Relaxed crystal structures

Sc2S3 (Fddd), relaxed in r2SCAN:
{"group": "Fddd", "origin": 2, "cell": {"a": 10.418, "b": 7.414, "c": 22.118}, "sites": [["Sc", "16g", 0.125, 0.125, 0.0414], ["Sc", "16g", 0.125, 0.125, 0.3775], ["S", "16f", 0.125, 0.3653, 0.125], ["S", "32h", 0.1202, 0.3835, 0.4556]]}

ScS (Fm-3m), relaxed in r2SCAN:
{"group": "Fm-3m", "cell": {"a": 5.209}, "sites": [["Sc", "4a", 0, 0, 0], ["S", "4b", 0.5, 0.5, 0.5]]}

Sc2Zr5GeS14 (P-1), relaxed in r2SCAN:
{"group": "P-1", "cell": {"a": 9.773, "b": 9.786, "c": 6.638, "alpha": 83.95, "beta": 108.9, "gamma": 120.03}, "sites": [["Zr", "1a", 0, 0, 0], ["Zr", "2i", 0.1368, 0.4287, -0.0211], ["Zr", "2i", 0.2888, 0.865, -0.0008], ["Sc", "2i", 0.429, 0.2846, -0.0007], ["Ge", "1h", 0.5, 0.5, 0.5], ["S", "2i", 0.2469, 0.2555, 0.2277], ["S", "2i", 0.3855, 0.6697, 0.2297], ["S", "2i", 0.5346, 0.1066, 0.2279], ["S", "2i", 0.6726, 0.5347, 0.2377], ["S", "2i", 0.8196, 0.9661, 0.2258], ["S", "2i", 0.9636, 0.3899, 0.2249], ["S", "2i", 0.1063, 0.8255, 0.2338]]}

Sc2Zr3GeS10 (C2/m), relaxed in r2SCAN:
{"group": "C2/m", "cell": {"a": 6.401, "b": 18.478, "c": 6.609, "beta": 108.36}, "sites": [["Zr", "2a", 0, 0, 0], ["Zr", "4g", 0, 0.2047, 0], ["Sc", "4g", 0, 0.3997, 0], ["Ge", "2d", 0, 0.5, 0.5], ["S", "4i", 0.2595, 0, 0.7684], ["S", "8j", 0.2571, 0.2007, 0.7734], ["S", "8j", 0.2572, 0.4022, 0.7664]]}

ZrS2 (P-3m1), relaxed in r2SCAN:
{"group": "P-3m1", "cell": {"a": 3.691, "c": 6.101}, "sites": [["Zr", "1a", 0, 0, 0], ["S", "2d", "1/3", "2/3", 0.2355]]}

Sc2Zr3S9 (C2/m), relaxed in r2SCAN:
{"group": "C2/m", "cell": {"a": 6.397, "b": 33.224, "c": 6.44, "beta": 109.17}, "sites": [["Sc", "2a", 0, 0, 0], ["Zr", "4g", 0, 0.1126, 0], ["Zr", "4g", 0, 0.2233, 0], ["Zr", "4g", 0, 0.3348, 0], ["Sc", "4g", 0, 0.4441, 0], ["Sc", "2d", 0, 0.5, 0.5], ["S", "4i", 0.2631, 0, 0.7555], ["S", "8j", 0.2522, 0.1113, 0.768], ["S", "8j", 0.2555, 0.2223, 0.7646], ["S", "8j", 0.2568, 0.3337, 0.7645], ["S", "8j", 0.2525, 0.4461, 0.7585]]}

Sc2Zr2GeS8 (C2/m), relaxed in r2SCAN:
{"group": "C2/m", "cell": {"a": 12.775, "b": 7.395, "c": 6.395, "beta": 90.87}, "sites": [["Sc", "2a", 0, 0, 0], ["Sc", "2b", 0, 0.5, 0], ["Zr", "4e", 0.25, 0.25, 0], ["Ge", "2c", 0, 0, 0.5], ["S", "4i", 0.1679, 0, 0.2317], ["S", "4i", 0.6694, 0, 0.217], ["S", "8j", 0.418, 0.2522, 0.2282]]}

Sc4Zr11GeS30 (C2/m), relaxed in r2SCAN:
{"group": "C2/m", "cell": {"a": 19.245, "b": 18.506, "c": 6.41, "beta": 110.26}, "sites": [["Zr", "2a", 0, 0, 0], ["Zr", "4g", 0, 0.2006, 0], ["Sc", "4g", 0, 0.3982, 0], ["Zr", "8j", 0.1654, 0.0992, -0.0128], ["Zr", "8j", 0.1671, 0.2978, 0.0032], ["Sc", "4i", 0.6739, 0, 0.0244], ["Ge", "2d", 0, 0.5, 0.5], ["S", "4i", 0.0812, 0, 0.7535], ["S", "8j", 0.0826, 0.2015, 0.7575], ["S", "8j", 0.0824, 0.4084, 0.7622], ["S", "8j", 0.251, 0.1031, 0.7585], ["S", "8j", 0.252, 0.3002, 0.7672], ["S", "4i", 0.7525, 0, 0.7794], ["S", "8j", 0.9162, 0.0999, 0.7675], ["S", "8j", 0.9161, 0.2999, 0.7676], ["S", "4i", 0.4263, 0, 0.7352]]}

ScGe3Nb10S20 (C2/m), relaxed in r2SCAN:
{"group": "C2/m", "cell": {"a": 5.818, "b": 16.814, "c": 13.414, "beta": 89.61}, "sites": [["Nb", "4i", 0.0032, 0, 0.2519], ["Nb", "8j", 0.0014, 0.2005, 0.247], ["Nb", "8j", -0.0054, 0.4002, 0.2501], ["Ge", "2a", 0, 0, 0], ["Sc", "2c", 0, 0, 0.5], ["Ge", "4h", 0, 0.2017, 0.5], ["S", "4i", 0.3339, 0, 0.1341], ["S", "8j", 0.3361, 0.1996, 0.1328], ["S", "8j", 0.3327, 0.4001, 0.1348], ["S", "4i", 0.3318, 0, 0.3707], ["S", "8j", 0.3312, 0.1994, 0.3652], ["S", "8j", 0.3288, 0.4007, 0.3688]]}

ScGe5Nb18S36 (P321), relaxed in r2SCAN:
{"group": "P321", "cell": {"a": 10.079, "c": 13.473}, "sites": [["Sc", "1b", 0, 0, 0.5], ["Ge", "3f", 0.3588, 0, 0.5], ["Ge", "2d", "1/3", "2/3", 0.0014], ["Nb", "2c", 0, 0, 0.2475], ["Nb", "2d", "1/3", "2/3", 0.2524], ["Nb", "2d", "1/3", "2/3", 0.7486], ["Nb", "6g", 0.3322, -0.0007, 0.2482], ["Nb", "6g", 0.6697, 0.0019, 0.2494], ["S", "6g", 0.1114, 0.2216, 0.1349], ["S", "6g", 0.4443, 0.2216, 0.1342], ["S", "6g", 0.1119, 0.5573, 0.1352], ["S", "6g", 0.1118, 0.2206, 0.368], ["S", "6g", 0.4452, 0.2209, 0.3654], ["S", "6g", 0.1091, 0.5567, 0.3648]]}

Sc2Zr2GeS8 (C2/m), relaxed in r2SCAN:
{"group": "C2/m", "cell": {"a": 12.82, "b": 7.42, "c": 6.678, "beta": 109.6}, "sites": [["Zr", "4g", 0, 0.2561, 0], ["Sc", "4i", 0.2527, 0, 0.0156], ["Ge", "2c", 0, 0, 0.5], ["S", "4i", 0.3752, 0, 0.781], ["S", "4i", 0.8811, 0, 0.7609], ["S", "8j", 0.1259, 0.2396, 0.7718]]}

Sc2Zr2GeS8 (C2/m), relaxed in r2SCAN:
{"group": "C2/m", "cell": {"a": 12.792, "b": 7.379, "c": 7.539, "beta": 123.71}, "sites": [["Sc", "2a", 0, 0, 0], ["Sc", "2b", 0, 0.5, 0], ["Zr", "4e", 0.25, 0.25, 0], ["Ge", "2d", 0, 0.5, 0.5], ["S", "4i", 0.2462, 0, 0.2372], ["S", "4i", 0.7418, 0, 0.2252], ["S", "8j", 0.4915, 0.2497, 0.232]]}

Sc2Zr2GeS8 (P21/c), relaxed in r2SCAN:
{"group": "P2_1/c", "cell": {"a": 7.41, "b": 13.728, "c": 11.768, "beta": 89.63}, "sites": [["Ge", "4e", 0.13, 0.666, 0.6883], ["Zr", "4e", 0.1314, 0.0943, 0.4146], ["Zr", "4e", 0.6193, 0.0935, 0.4095], ["Sc", "4e", 0.1234, 0.6008, 0.4222], ["Sc", "4e", 0.6263, 0.6178, 0.4401], ["S", "4e", 0.1274, 0.1519, 0.2085], ["S", "4e", 0.6209, 0.1528, 0.2071], ["S", "4e", 0.1228, 0.4717, 0.1211], ["S", "4e", 0.6255, 0.4689, 0.1216], ["S", "4e", 0.1285, 0.7809, 0.5321], ["S", "4e", 0.6233, 0.7891, 0.5288], ["S", "4e", 0.114, 0.4172, 0.4129], ["S", "4e", 0.6373, 0.4293, 0.421]]}
